Relaxed structures from a DFT study of an adlayer of atomic C on Si-terminated TiSi(210) (axes b < c < a)

They can include metastable forms and reference structures, such as a clean host or a free molecule. Learned potentials proposed many of the starting structures, and made any amorphous part.

A slab (CSi32Ti32), relaxed in rev-vdW-DF2 with the first 36 atoms held:
65
Lattice="10.9641 0 0 -4.5495 8.8918 0 0 0 22.5" pbc="T T F"
Si -0.157 1.901 6
Si 4.657 3.206 6
Si -2.432 6.347 6
Si 2.382 7.652 6
Ti 2.087 3.151 6.142
Ti 6.984 4.295 6.142
Ti -0.188 7.597 6.142
Ti 4.709 8.741 6.142
Ti 1.447 0.019 6.636
Ti 6.344 1.162 6.636
Ti -0.828 4.465 6.636
Ti 4.069 5.608 6.636
Si 3.774 1.107 6.778
Si 8.588 2.413 6.778
Si 1.499 5.553 6.778
Si 6.313 6.859 6.778
Si 8.401 0.67 8.426
Si 2.251 1.975 8.426
Si 6.126 5.116 8.426
Si -0.024 6.421 8.426
Ti -0.319 1.92 8.568
Ti 4.578 3.064 8.568
Ti -2.594 6.366 8.568
Ti 2.303 7.51 8.568
Ti 7.73 3.234 9.062
Ti 1.663 4.377 9.062
Ti 5.455 7.68 9.062
Ti -0.612 8.823 9.062
Si 6.182 1.181 9.204
Si -0.907 4.322 9.204
Si 3.907 5.627 9.204
Si -3.182 8.768 9.204
Si -0.155 0.744 10.852
Si 3.72 3.885 10.852
Si -2.43 5.19 10.852
Si 1.445 8.331 10.852
Ti 8.229 0.688 11.038
Ti 5.948 5.125 11.037
Ti 2.22 1.799 11.124
Ti -0.102 6.255 11.067
Ti 5.401 2.04 11.423
Ti -0.746 3.13 11.511
Ti 3.012 6.422 11.502
Ti -3.052 7.582 11.527
Si 7.656 3.142 11.625
Si 1.514 4.304 11.643
Si 5.317 7.563 11.619
Si -0.791 8.732 11.674
C 3.987 1.466 12.731
Ti 3.547 3.763 13.33
Ti -0.274 0.569 13.364
Ti -2.535 5.028 13.364
Ti 1.239 8.324 13.352
Si 6.149 3.877 13.503
Si 3.839 8.3 13.521
Si 1.217 2.682 13.601
Si -1.046 7.106 13.59
Ti 7.826 1.848 13.723
Ti 5.498 6.283 13.744
Ti 0.613 5.22 13.782
Ti 2.739 0.683 14.037
Si -1.007 3.134 14.201
Si 2.912 6.198 14.165
Si -3.34 7.496 14.213
Si 5.174 1.788 14.25

A slab (CSi32Ti32), relaxed in rev-vdW-DF2 with the first 36 atoms held:
65
Lattice="10.9641 0 0 -4.5495 8.8918 0 0 0 22.5" pbc="T T F"
Si -0.157 1.901 6
Si 4.657 3.206 6
Si -2.432 6.347 6
Si 2.382 7.652 6
Ti 2.087 3.151 6.142
Ti 6.984 4.295 6.142
Ti -0.188 7.597 6.142
Ti 4.709 8.741 6.142
Ti 1.447 0.019 6.636
Ti 6.344 1.162 6.636
Ti -0.828 4.465 6.636
Ti 4.069 5.608 6.636
Si 3.774 1.107 6.778
Si 8.588 2.413 6.778
Si 1.499 5.553 6.778
Si 6.313 6.859 6.778
Si 8.401 0.67 8.426
Si 2.251 1.975 8.426
Si 6.126 5.116 8.426
Si -0.024 6.421 8.426
Ti -0.319 1.92 8.568
Ti 4.578 3.064 8.568
Ti -2.594 6.366 8.568
Ti 2.303 7.51 8.568
Ti 7.73 3.234 9.062
Ti 1.663 4.377 9.062
Ti 5.455 7.68 9.062
Ti -0.612 8.823 9.062
Si 6.182 1.181 9.204
Si -0.907 4.322 9.204
Si 3.907 5.627 9.204
Si -3.182 8.768 9.204
Si -0.155 0.744 10.852
Si 3.72 3.885 10.852
Si -2.43 5.19 10.852
Si 1.445 8.331 10.852
Ti 8.231 0.691 11.039
Ti 5.968 5.157 11.032
Ti 2.169 1.844 11.086
Ti -0.116 6.237 11.116
Ti -0.793 3.085 11.385
Ti 5.347 2.018 11.523
Ti 3.054 6.446 11.537
Ti -2.974 7.592 11.523
Si 7.631 3.149 11.617
Si 5.374 7.59 11.623
Si -0.72 8.805 11.659
Si 1.508 4.309 11.763
C -0.272 4.583 12.64
Ti -2.307 5.122 13.318
Ti -0.094 0.675 13.351
Ti 3.655 3.969 13.372
Ti 1.418 8.411 13.37
Si 6.269 3.963 13.508
Si 4.018 8.431 13.548
Si -0.854 7.271 13.694
Ti 3.072 0.851 13.829
Ti 7.964 1.961 13.755
Si 1.508 2.708 13.773
Ti 5.716 6.407 13.762
Ti 0.837 5.415 14.039
Si -0.772 3.204 14.111
Si 5.349 1.886 14.204
Si 3.146 6.362 14.224
Si -3.106 7.669 14.216

A slab (CSi32Ti32), relaxed in rev-vdW-DF2 with the first 36 atoms held:
65
Lattice="10.9641 0 0 -4.5495 8.8918 0 0 0 22.5" pbc="T T F"
Si -0.157 1.901 6
Si 4.657 3.206 6
Si -2.432 6.347 6
Si 2.382 7.652 6
Ti 2.087 3.151 6.142
Ti 6.984 4.295 6.142
Ti -0.188 7.597 6.142
Ti 4.709 8.741 6.142
Ti 1.447 0.019 6.636
Ti 6.344 1.162 6.636
Ti -0.828 4.465 6.636
Ti 4.069 5.608 6.636
Si 3.774 1.107 6.778
Si 8.588 2.413 6.778
Si 1.499 5.553 6.778
Si 6.313 6.859 6.778
Si 8.401 0.67 8.426
Si 2.251 1.975 8.426
Si 6.126 5.116 8.426
Si -0.024 6.421 8.426
Ti -0.319 1.92 8.568
Ti 4.578 3.064 8.568
Ti -2.594 6.366 8.568
Ti 2.303 7.51 8.568
Ti 7.73 3.234 9.062
Ti 1.663 4.377 9.062
Ti 5.455 7.68 9.062
Ti -0.612 8.823 9.062
Si 6.182 1.181 9.204
Si -0.907 4.322 9.204
Si 3.907 5.627 9.204
Si -3.182 8.768 9.204
Si -0.155 0.744 10.852
Si 3.72 3.885 10.852
Si -2.43 5.19 10.852
Si 1.445 8.331 10.852
Ti 2.164 1.822 11.028
Ti 5.965 5.139 11.033
Ti -0.101 6.26 11.03
Ti 8.227 0.695 11.065
Ti 5.32 2.01 11.503
Ti -0.743 3.142 11.509
Ti -3.027 7.587 11.51
Si 7.634 3.132 11.625
Si 1.518 4.33 11.642
Si 5.321 7.577 11.644
Si -0.781 8.807 11.595
Ti 3.019 6.426 11.679
Ti 3.644 3.703 13.322
Ti 1.276 8.514 13.304
Ti -0.234 0.613 13.374
Ti -2.449 5.08 13.351
Si 1.304 2.69 13.501
Si 6.236 3.906 13.503
Si -0.919 7.177 13.476
Si 3.852 8.294 13.616
Ti 2.995 0.847 13.777
Ti 7.938 1.92 13.773
Ti 0.971 5.417 13.812
Ti 5.773 6.362 13.764
C 2.374 7.019 13.869
Si -0.877 3.244 14.203
Si -3.115 7.673 14.209
Si 5.291 1.889 14.264
Si 3.47 5.769 14.63

A slab (CSi32Ti32), relaxed in rev-vdW-DF2 with the first 36 atoms held:
65
Lattice="10.9641 0 0 -4.5495 8.8918 0 0 0 22.5" pbc="T T F"
Si -0.157 1.901 6
Si 4.657 3.206 6
Si -2.432 6.347 6
Si 2.382 7.652 6
Ti 2.087 3.151 6.142
Ti 6.984 4.295 6.142
Ti -0.188 7.597 6.142
Ti 4.709 8.741 6.142
Ti 1.447 0.019 6.636
Ti 6.344 1.162 6.636
Ti -0.828 4.465 6.636
Ti 4.069 5.608 6.636
Si 3.774 1.107 6.778
Si 8.588 2.413 6.778
Si 1.499 5.553 6.778
Si 6.313 6.859 6.778
Si 8.401 0.67 8.426
Si 2.251 1.975 8.426
Si 6.126 5.116 8.426
Si -0.024 6.421 8.426
Ti -0.319 1.92 8.568
Ti 4.578 3.064 8.568
Ti -2.594 6.366 8.568
Ti 2.303 7.51 8.568
Ti 7.73 3.234 9.062
Ti 1.663 4.377 9.062
Ti 5.455 7.68 9.062
Ti -0.612 8.823 9.062
Si 6.182 1.181 9.204
Si -0.907 4.322 9.204
Si 3.907 5.627 9.204
Si -3.182 8.768 9.204
Si -0.155 0.744 10.852
Si 3.72 3.885 10.852
Si -2.43 5.19 10.852
Si 1.445 8.331 10.852
Ti 8.229 0.698 11.037
Ti 2.172 1.818 11.022
Ti 5.956 5.147 11.033
Ti -0.105 6.272 11.038
Ti 5.333 1.997 11.51
Ti -0.753 3.147 11.493
Ti 3.035 6.452 11.512
Ti -3.023 7.584 11.505
Si 7.622 3.139 11.626
Si 1.519 4.346 11.611
Si 5.342 7.582 11.627
Si -0.759 8.804 11.637
Ti 1.322 8.354 13.345
Ti -0.203 0.616 13.358
Si 1.275 2.723 13.448
Ti 3.604 3.905 13.444
Ti -2.454 5.075 13.351
Si 6.226 3.944 13.488
Si -0.956 7.15 13.526
Si 3.906 8.372 13.527
Ti 7.883 1.915 13.78
Ti 0.686 5.266 13.764
Ti 5.602 6.364 13.776
Ti 2.971 0.823 13.855
Si -0.917 3.175 14.188
Si 2.961 6.311 14.204
Si -3.209 7.598 14.202
Si 5.336 1.832 14.273
C 3.611 2.415 14.759

A slab (C4Si32Ti32), relaxed in rev-vdW-DF2 with the first 36 atoms held:
68
Lattice="10.9641 0 0 -4.5495 8.8918 0 0 0 22.5" pbc="T T F"
Si -0.157 1.901 6
Si 4.657 3.206 6
Si -2.432 6.347 6
Si 2.382 7.652 6
Ti 2.087 3.151 6.142
Ti 6.984 4.295 6.142
Ti -0.188 7.597 6.142
Ti 4.709 8.741 6.142
Ti 1.447 0.019 6.636
Ti 6.344 1.162 6.636
Ti -0.828 4.465 6.636
Ti 4.069 5.608 6.636
Si 3.774 1.107 6.778
Si 8.588 2.413 6.778
Si 1.499 5.553 6.778
Si 6.313 6.859 6.778
Si 8.401 0.67 8.426
Si 2.251 1.975 8.426
Si 6.126 5.116 8.426
Si -0.024 6.421 8.426
Ti -0.319 1.92 8.568
Ti 4.578 3.064 8.568
Ti -2.594 6.366 8.568
Ti 2.303 7.51 8.568
Ti 7.73 3.234 9.062
Ti 1.663 4.377 9.062
Ti 5.455 7.68 9.062
Ti -0.612 8.823 9.062
Si 6.182 1.181 9.204
Si -0.907 4.322 9.204
Si 3.907 5.627 9.204
Si -3.182 8.768 9.204
Si -0.155 0.744 10.852
Si 3.72 3.885 10.852
Si -2.43 5.19 10.852
Si 1.445 8.331 10.852
Ti 8.226 0.714 10.982
Ti 2.143 1.829 11.048
Ti 5.968 5.126 11.012
Ti -0.099 6.241 11.096
Ti -3.001 7.562 11.498
Ti 5.298 2.005 11.616
Ti -0.753 3.131 11.589
Si 7.656 3.135 11.645
Si 5.357 7.551 11.613
Si -0.772 8.77 11.583
Si 1.514 4.317 11.731
Ti 3.073 6.441 11.79
C -0.186 4.802 12.701
Ti 0 0.54 13.297
Ti -2.338 5.25 13.257
Ti 3.779 3.739 13.382
Si 6.38 4.083 13.449
Ti 1.264 8.74 13.412
Si 3.987 8.67 13.366
Ti 2.915 0.805 13.716
Si 1.358 2.703 13.662
Si -0.848 7.31 13.679
C 4.681 1.663 13.792
Ti 5.405 6.378 13.816
C -0.505 2.333 13.919
Ti 8.437 2.275 13.881
Ti 1.215 5.618 13.942
C 3.396 5.633 13.954
Si -3.149 7.525 14.224
Si -0.637 4.05 14.599
Si 2.983 7.212 14.821
Si 6.072 2.179 14.86

A slab (C4Si32Ti32), relaxed in rev-vdW-DF2 with the first 36 atoms held:
68
Lattice="10.9641 0 0 -4.5495 8.8918 0 0 0 22.5" pbc="T T F"
Si -0.157 1.901 6
Si 4.657 3.206 6
Si -2.432 6.347 6
Si 2.382 7.652 6
Ti 2.087 3.151 6.142
Ti 6.984 4.295 6.142
Ti -0.188 7.597 6.142
Ti 4.709 8.741 6.142
Ti 1.447 0.019 6.636
Ti 6.344 1.162 6.636
Ti -0.828 4.465 6.636
Ti 4.069 5.608 6.636
Si 3.774 1.107 6.778
Si 8.588 2.413 6.778
Si 1.499 5.553 6.778
Si 6.313 6.859 6.778
Si 8.401 0.67 8.426
Si 2.251 1.975 8.426
Si 6.126 5.116 8.426
Si -0.024 6.421 8.426
Ti -0.319 1.92 8.568
Ti 4.578 3.064 8.568
Ti -2.594 6.366 8.568
Ti 2.303 7.51 8.568
Ti 7.73 3.234 9.062
Ti 1.663 4.377 9.062
Ti 5.455 7.68 9.062
Ti -0.612 8.823 9.062
Si 6.182 1.181 9.204
Si -0.907 4.322 9.204
Si 3.907 5.627 9.204
Si -3.182 8.768 9.204
Si -0.155 0.744 10.852
Si 3.72 3.885 10.852
Si -2.43 5.19 10.852
Si 1.445 8.331 10.852
Ti 8.217 0.701 10.997
Ti 2.167 1.808 11.032
Ti 5.949 5.176 11.05
Ti -0.087 6.237 11.009
Ti -0.796 3.114 11.441
Ti 5.278 1.992 11.503
Ti 3.03 6.452 11.485
Si 7.551 3.111 11.598
Si 1.529 4.298 11.58
Si 5.305 7.59 11.614
Si -0.762 8.744 11.638
Ti -3.071 7.585 11.71
Ti 1.413 8.437 13.342
Ti -0.189 0.943 13.38
Ti 3.624 3.922 13.424
Ti -2.252 4.831 13.359
C -1.002 3.112 13.468
Si 6.239 3.996 13.504
Si 3.976 8.461 13.485
Si -0.625 6.913 13.56
Ti 8.069 2.054 13.841
Ti 0.636 4.713 13.812
Ti 5.887 6.638 13.839
Ti 2.788 0.424 13.863
C -3.637 8.216 13.886
Si 5.228 1.838 14.236
Si 2.937 6.296 14.203
C 1.097 6.665 14.298
Si 1.681 2.566 14.483
C 3.468 2.245 14.643
Si -2.647 6.948 14.762
Si -0.874 3.011 15.321

A slab (C4Si32Ti32), relaxed in rev-vdW-DF2 with the first 36 atoms held:
68
Lattice="10.9641 0 0 -4.5495 8.8918 0 0 0 22.5" pbc="T T F"
Si -0.157 1.901 6
Si 4.657 3.206 6
Si -2.432 6.347 6
Si 2.382 7.652 6
Ti 2.087 3.151 6.142
Ti 6.984 4.295 6.142
Ti -0.188 7.597 6.142
Ti 4.709 8.741 6.142
Ti 1.447 0.019 6.636
Ti 6.344 1.162 6.636
Ti -0.828 4.465 6.636
Ti 4.069 5.608 6.636
Si 3.774 1.107 6.778
Si 8.588 2.413 6.778
Si 1.499 5.553 6.778
Si 6.313 6.859 6.778
Si 8.401 0.67 8.426
Si 2.251 1.975 8.426
Si 6.126 5.116 8.426
Si -0.024 6.421 8.426
Ti -0.319 1.92 8.568
Ti 4.578 3.064 8.568
Ti -2.594 6.366 8.568
Ti 2.303 7.51 8.568
Ti 7.73 3.234 9.062
Ti 1.663 4.377 9.062
Ti 5.455 7.68 9.062
Ti -0.612 8.823 9.062
Si 6.182 1.181 9.204
Si -0.907 4.322 9.204
Si 3.907 5.627 9.204
Si -3.182 8.768 9.204
Si -0.155 0.744 10.852
Si 3.72 3.885 10.852
Si -2.43 5.19 10.852
Si 1.445 8.331 10.852
Ti 2.174 1.807 11.045
Ti -0.09 6.235 10.962
Ti 8.223 0.75 11.088
Ti 5.954 5.187 11.055
Ti -0.71 3.167 11.437
Ti 3.019 6.463 11.476
Si 1.508 4.358 11.59
Si 5.288 7.619 11.613
Si -0.814 8.704 11.602
Si 7.496 3.119 11.662
Ti 5.219 1.933 11.807
Ti -3.096 7.57 11.806
C 8.913 2.48 12.86
Ti 10.527 0.766 13.308
Ti -2.45 4.843 13.34
Ti 1.302 8.126 13.304
Ti 3.505 4.305 13.352
Si -0.877 6.913 13.365
Si 1.355 2.721 13.461
Si 6.073 4.115 13.542
Si 3.774 8.3 13.53
C 2.976 6.491 13.559
Ti 2.887 0.583 13.802
Ti 7.281 1.764 13.92
Ti 1.019 5.311 13.851
Ti 5.649 6.636 13.904
C 5.245 0.977 13.962
C -3.705 8.317 13.953
Si -0.883 3.139 14.304
Si 4.694 2.53 14.68
Si -2.782 6.973 14.715
Si 3.149 5.994 15.369

A slab (C4Si32Ti32), relaxed in rev-vdW-DF2 with the first 36 atoms held:
68
Lattice="10.9641 0 0 -4.5495 8.8918 0 0 0 22.5" pbc="T T F"
Si -0.157 1.901 6
Si 4.657 3.206 6
Si -2.432 6.347 6
Si 2.382 7.652 6
Ti 2.087 3.151 6.142
Ti 6.984 4.295 6.142
Ti -0.188 7.597 6.142
Ti 4.709 8.741 6.142
Ti 1.447 0.019 6.636
Ti 6.344 1.162 6.636
Ti -0.828 4.465 6.636
Ti 4.069 5.608 6.636
Si 3.774 1.107 6.778
Si 8.588 2.413 6.778
Si 1.499 5.553 6.778
Si 6.313 6.859 6.778
Si 8.401 0.67 8.426
Si 2.251 1.975 8.426
Si 6.126 5.116 8.426
Si -0.024 6.421 8.426
Ti -0.319 1.92 8.568
Ti 4.578 3.064 8.568
Ti -2.594 6.366 8.568
Ti 2.303 7.51 8.568
Ti 7.73 3.234 9.062
Ti 1.663 4.377 9.062
Ti 5.455 7.68 9.062
Ti -0.612 8.823 9.062
Si 6.182 1.181 9.204
Si -0.907 4.322 9.204
Si 3.907 5.627 9.204
Si -3.182 8.768 9.204
Si -0.155 0.744 10.852
Si 3.72 3.885 10.852
Si -2.43 5.19 10.852
Si 1.445 8.331 10.852
Ti 8.23 0.649 10.991
Ti 2.158 1.838 11.013
Ti 5.972 5.102 11.033
Ti -0.096 6.266 10.989
Ti -0.733 3.116 11.47
Si 7.645 3.092 11.544
Ti 5.329 2.001 11.567
Si 1.509 4.38 11.642
Ti 3.063 6.454 11.604
Si 5.342 7.576 11.551
Ti -3.04 7.579 11.715
Si -0.789 8.811 11.653
Ti 10.597 0.704 13.284
Ti -2.31 4.757 13.322
Si -0.851 7.051 13.347
Si 1.247 2.656 13.399
Ti 1.221 8.695 13.431
C -0.741 3.024 13.543
Si 6.2 3.787 13.472
Ti 3.479 4.286 13.455
Si 3.83 8.238 13.499
C 6.098 1.847 13.735
Ti 8.113 1.941 13.744
Ti 5.898 6.445 13.679
Ti 2.496 0.452 13.848
Ti 0.366 4.916 13.9
C 3.919 6.287 13.874
C -3.772 8.156 13.982
Si 4.396 2 14.378
Si 2.208 6.499 14.465
Si -2.7 6.879 14.729
Si -1.273 3.261 15.338

A slab (C6Si32Ti32), relaxed in rev-vdW-DF2 with the first 36 atoms held:
70
Lattice="10.9641 0 0 -4.5495 8.8918 0 0 0 22.5" pbc="T T F"
Si -0.157 1.901 6
Si 4.657 3.206 6
Si -2.432 6.347 6
Si 2.382 7.652 6
Ti 2.087 3.151 6.142
Ti 6.984 4.295 6.142
Ti -0.188 7.597 6.142
Ti 4.709 8.741 6.142
Ti 1.447 0.019 6.636
Ti 6.344 1.162 6.636
Ti -0.828 4.465 6.636
Ti 4.069 5.608 6.636
Si 3.774 1.107 6.778
Si 8.588 2.413 6.778
Si 1.499 5.553 6.778
Si 6.313 6.859 6.778
Si 8.401 0.67 8.426
Si 2.251 1.975 8.426
Si 6.126 5.116 8.426
Si -0.024 6.421 8.426
Ti -0.319 1.92 8.568
Ti 4.578 3.064 8.568
Ti -2.594 6.366 8.568
Ti 2.303 7.51 8.568
Ti 7.73 3.234 9.062
Ti 1.663 4.377 9.062
Ti 5.455 7.68 9.062
Ti -0.612 8.823 9.062
Si 6.182 1.181 9.204
Si -0.907 4.322 9.204
Si 3.907 5.627 9.204
Si -3.182 8.768 9.204
Si -0.155 0.744 10.852
Si 3.72 3.885 10.852
Si -2.43 5.19 10.852
Si 1.445 8.331 10.852
Ti 8.204 0.666 11.009
Ti 2.141 1.815 11.014
Ti 5.973 5.141 11.006
Ti -0.078 6.248 11.076
Ti 5.296 2.01 11.446
Ti 3.074 6.451 11.527
Si 5.358 7.564 11.527
Ti -0.803 3.118 11.554
Si 7.566 3.094 11.579
Si 1.531 4.332 11.61
Ti -3.078 7.576 11.699
Si -0.794 8.788 11.663
Ti 3.753 4.206 13.333
Si 3.871 8.216 13.328
Ti -0.333 0.907 13.355
Ti -2.197 4.713 13.384
Si 1.622 2.77 13.503
Si 6.259 4.004 13.489
Ti 1.255 8.581 13.458
Si -0.737 6.967 13.601
Ti 5.734 6.54 13.725
Ti 7.715 1.816 13.809
C 9.511 2.737 13.763
Ti 1.25 5.476 13.828
Ti 2.673 0.509 13.877
C 3.453 6.253 13.872
C -3.741 8.235 13.913
Si 4.995 2.002 14.131
C 3.239 2.466 14.405
Si -2.794 6.887 14.674
C 7.422 0.091 14.751
Si -0.18 3.523 14.829
C 0.722 7.151 14.78
Si 2.485 7.276 15.419

A slab (C6Si32Ti32), relaxed in rev-vdW-DF2 with the first 36 atoms held:
70
Lattice="10.9641 0 0 -4.5495 8.8918 0 0 0 22.5" pbc="T T F"
Si -0.157 1.901 6
Si 4.657 3.206 6
Si -2.432 6.347 6
Si 2.382 7.652 6
Ti 2.087 3.151 6.142
Ti 6.984 4.295 6.142
Ti -0.188 7.597 6.142
Ti 4.709 8.741 6.142
Ti 1.447 0.019 6.636
Ti 6.344 1.162 6.636
Ti -0.828 4.465 6.636
Ti 4.069 5.608 6.636
Si 3.774 1.107 6.778
Si 8.588 2.413 6.778
Si 1.499 5.553 6.778
Si 6.313 6.859 6.778
Si 8.401 0.67 8.426
Si 2.251 1.975 8.426
Si 6.126 5.116 8.426
Si -0.024 6.421 8.426
Ti -0.319 1.92 8.568
Ti 4.578 3.064 8.568
Ti -2.594 6.366 8.568
Ti 2.303 7.51 8.568
Ti 7.73 3.234 9.062
Ti 1.663 4.377 9.062
Ti 5.455 7.68 9.062
Ti -0.612 8.823 9.062
Si 6.182 1.181 9.204
Si -0.907 4.322 9.204
Si 3.907 5.627 9.204
Si -3.182 8.768 9.204
Si -0.155 0.744 10.852
Si 3.72 3.885 10.852
Si -2.43 5.19 10.852
Si 1.445 8.331 10.852
Ti 8.245 0.661 11.04
Ti 2.136 1.837 11.028
Ti 5.97 5.106 11.015
Ti -0.137 6.284 11.06
Ti -0.729 3.12 11.541
Ti -3.027 7.567 11.526
Ti 5.378 2.01 11.551
Si 7.667 3.125 11.564
Ti 3.073 6.468 11.576
Si 5.366 7.57 11.587
Si -0.788 8.849 11.626
Si 1.507 4.387 11.68
Ti 8.316 5.079 13.248
Ti -0.162 0.544 13.307
Si 6.157 3.805 13.444
Si -1.042 7.093 13.426
Si 1.325 2.587 13.477
Ti 3.504 4.232 13.466
Si 3.904 8.261 13.546
Ti 1.136 8.726 13.451
Ti 8.114 1.966 13.72
C -3.003 7.492 13.673
C 6.034 1.926 13.753
C -0.549 2.855 13.808
Ti 5.885 6.388 13.756
Ti 2.651 0.517 13.872
Ti 0.175 4.938 13.865
C 3.87 6.302 13.858
C 2.934 2.51 14.438
Si 2.133 6.47 14.354
Si 4.546 1.769 14.901
C -1.443 5.531 14.964
Si -1.594 3.618 15.294
Si -2.986 6.578 15.423

A slab (C6Si32Ti32), relaxed in rev-vdW-DF2 with the first 36 atoms held:
70
Lattice="10.9641 0 0 -4.5495 8.8918 0 0 0 22.5" pbc="T T F"
Si -0.157 1.901 6
Si 4.657 3.206 6
Si -2.432 6.347 6
Si 2.382 7.652 6
Ti 2.087 3.151 6.142
Ti 6.984 4.295 6.142
Ti -0.188 7.597 6.142
Ti 4.709 8.741 6.142
Ti 1.447 0.019 6.636
Ti 6.344 1.162 6.636
Ti -0.828 4.465 6.636
Ti 4.069 5.608 6.636
Si 3.774 1.107 6.778
Si 8.588 2.413 6.778
Si 1.499 5.553 6.778
Si 6.313 6.859 6.778
Si 8.401 0.67 8.426
Si 2.251 1.975 8.426
Si 6.126 5.116 8.426
Si -0.024 6.421 8.426
Ti -0.319 1.92 8.568
Ti 4.578 3.064 8.568
Ti -2.594 6.366 8.568
Ti 2.303 7.51 8.568
Ti 7.73 3.234 9.062
Ti 1.663 4.377 9.062
Ti 5.455 7.68 9.062
Ti -0.612 8.823 9.062
Si 6.182 1.181 9.204
Si -0.907 4.322 9.204
Si 3.907 5.627 9.204
Si -3.182 8.768 9.204
Si -0.155 0.744 10.852
Si 3.72 3.885 10.852
Si -2.43 5.19 10.852
Si 1.445 8.331 10.852
Ti 8.216 0.73 10.94
Ti 5.955 5.157 10.995
Ti 2.14 1.802 11.058
Ti -0.062 6.215 11.078
Ti -0.78 3.109 11.316
Ti 5.37 2.033 11.489
Si 7.662 3.15 11.536
Si 5.286 7.567 11.569
Si 1.531 4.211 11.695
Ti -3.099 7.548 11.718
Si -0.794 8.797 11.691
Ti 3.031 6.388 11.778
C -0.082 4.573 12.555
Si 3.824 8.535 13.262
Ti -0.402 0.931 13.406
Ti 3.796 3.659 13.428
Si 6.33 4.019 13.389
Ti -1.935 4.615 13.43
Ti 1.217 8.664 13.448
C 5.658 2.216 13.607
Si -0.795 7.093 13.607
Ti 7.79 1.972 13.691
Ti 5.408 6.451 13.783
Ti 2.448 0.397 13.874
Si 1.485 2.734 13.869
Ti 1.153 5.404 13.934
C 3.41 5.541 13.938
C -3.922 8.159 13.879
C 9.483 2.695 14.377
Si -2.932 6.796 14.576
C 3.009 2.191 14.736
Si 2.9 7.083 14.784
Si 4.634 1.478 15.009
Si -0.233 3.647 15.295

A slab (C6Si32Ti32), relaxed in rev-vdW-DF2 with the first 36 atoms held:
70
Lattice="10.9641 0 0 -4.5495 8.8918 0 0 0 22.5" pbc="T T F"
Si -0.157 1.901 6
Si 4.657 3.206 6
Si -2.432 6.347 6
Si 2.382 7.652 6
Ti 2.087 3.151 6.142
Ti 6.984 4.295 6.142
Ti -0.188 7.597 6.142
Ti 4.709 8.741 6.142
Ti 1.447 0.019 6.636
Ti 6.344 1.162 6.636
Ti -0.828 4.465 6.636
Ti 4.069 5.608 6.636
Si 3.774 1.107 6.778
Si 8.588 2.413 6.778
Si 1.499 5.553 6.778
Si 6.313 6.859 6.778
Si 8.401 0.67 8.426
Si 2.251 1.975 8.426
Si 6.126 5.116 8.426
Si -0.024 6.421 8.426
Ti -0.319 1.92 8.568
Ti 4.578 3.064 8.568
Ti -2.594 6.366 8.568
Ti 2.303 7.51 8.568
Ti 7.73 3.234 9.062
Ti 1.663 4.377 9.062
Ti 5.455 7.68 9.062
Ti -0.612 8.823 9.062
Si 6.182 1.181 9.204
Si -0.907 4.322 9.204
Si 3.907 5.627 9.204
Si -3.182 8.768 9.204
Si -0.155 0.744 10.852
Si 3.72 3.885 10.852
Si -2.43 5.19 10.852
Si 1.445 8.331 10.852
Ti 8.197 0.655 11.02
Ti 2.129 1.826 11.045
Ti 5.979 5.13 11.007
Ti -0.084 6.269 11.01
Ti 5.341 2.045 11.49
Ti -0.763 3.132 11.543
Si 7.637 3.109 11.543
Ti 3.077 6.43 11.526
Si 5.348 7.56 11.537
Si 1.529 4.372 11.647
Ti -3.071 7.557 11.717
Si -0.819 8.823 11.662
Ti -0.434 0.848 13.337
Ti -2.235 4.755 13.348
Si 3.803 8.197 13.337
Ti 3.783 3.975 13.391
Si 6.312 3.974 13.438
Si -0.762 7.056 13.446
Si 1.451 2.782 13.493
Ti 1.116 8.812 13.498
C 5.588 2.22 13.589
Ti 5.655 6.471 13.714
Ti 7.715 1.788 13.791
C 9.505 2.749 13.777
C 3.442 6.181 13.787
Ti 2.501 0.488 13.872
Ti 1.302 5.564 13.89
C -3.845 8.198 13.953
C 2.911 2.456 14.532
Si -2.808 6.873 14.613
Si -0.282 3.771 14.727
C 7.364 0.044 14.788
Si 4.491 1.761 15.076
Si 2.461 7.225 15.339

A slab (C8Si32Ti32), relaxed in rev-vdW-DF2 with the first 36 atoms held:
72
Lattice="10.9641 0 0 -4.5495 8.8918 0 0 0 22.5" pbc="T T F"
Si -0.157 1.901 6
Si 4.657 3.206 6
Si -2.432 6.347 6
Si 2.382 7.652 6
Ti 2.087 3.151 6.142
Ti 6.984 4.295 6.142
Ti -0.188 7.597 6.142
Ti 4.709 8.741 6.142
Ti 1.447 0.019 6.636
Ti 6.344 1.162 6.636
Ti -0.828 4.465 6.636
Ti 4.069 5.608 6.636
Si 3.774 1.107 6.778
Si 8.588 2.413 6.778
Si 1.499 5.553 6.778
Si 6.313 6.859 6.778
Si 8.401 0.67 8.426
Si 2.251 1.975 8.426
Si 6.126 5.116 8.426
Si -0.024 6.421 8.426
Ti -0.319 1.92 8.568
Ti 4.578 3.064 8.568
Ti -2.594 6.366 8.568
Ti 2.303 7.51 8.568
Ti 7.73 3.234 9.062
Ti 1.663 4.377 9.062
Ti 5.455 7.68 9.062
Ti -0.612 8.823 9.062
Si 6.182 1.181 9.204
Si -0.907 4.322 9.204
Si 3.907 5.627 9.204
Si -3.182 8.768 9.204
Si -0.155 0.744 10.852
Si 3.72 3.885 10.852
Si -2.43 5.19 10.852
Si 1.445 8.331 10.852
Ti 8.247 0.678 11.015
Ti 2.184 1.845 11.025
Ti 5.929 5.1 11.025
Ti -0.162 6.274 11.077
Ti 5.322 1.967 11.497
Si 7.589 3.092 11.511
Ti 3.062 6.479 11.499
Ti -0.808 3.163 11.63
Ti -2.988 7.607 11.562
Si 5.407 7.554 11.616
Si -0.736 8.803 11.559
Si 1.459 4.394 11.696
Si 5.992 3.711 13.348
Ti 8.224 5.002 13.252
Ti 0.146 0.335 13.438
Ti 1.492 8.456 13.359
Si 1.406 2.62 13.542
Si -1.155 7.161 13.511
Si 4.079 8.532 13.461
Ti 3.424 1.128 13.717
Ti 7.947 2.017 13.737
Ti 3.237 4.417 13.673
C 3.255 6.86 13.678
C 5.662 1.773 13.762
C -1.512 3.638 13.809
Ti 0.145 4.957 13.897
Ti 5.327 6.242 13.855
C -2.449 8.489 13.979
C 0.434 7.012 14.389
C 9.456 0.868 14.624
Si -3.424 7.075 14.561
C 2.848 2.732 14.738
C 4.988 4.521 14.763
Si -0.617 2.453 14.917
Si 2.032 6.396 15.066
Si 4.599 2.812 15.412
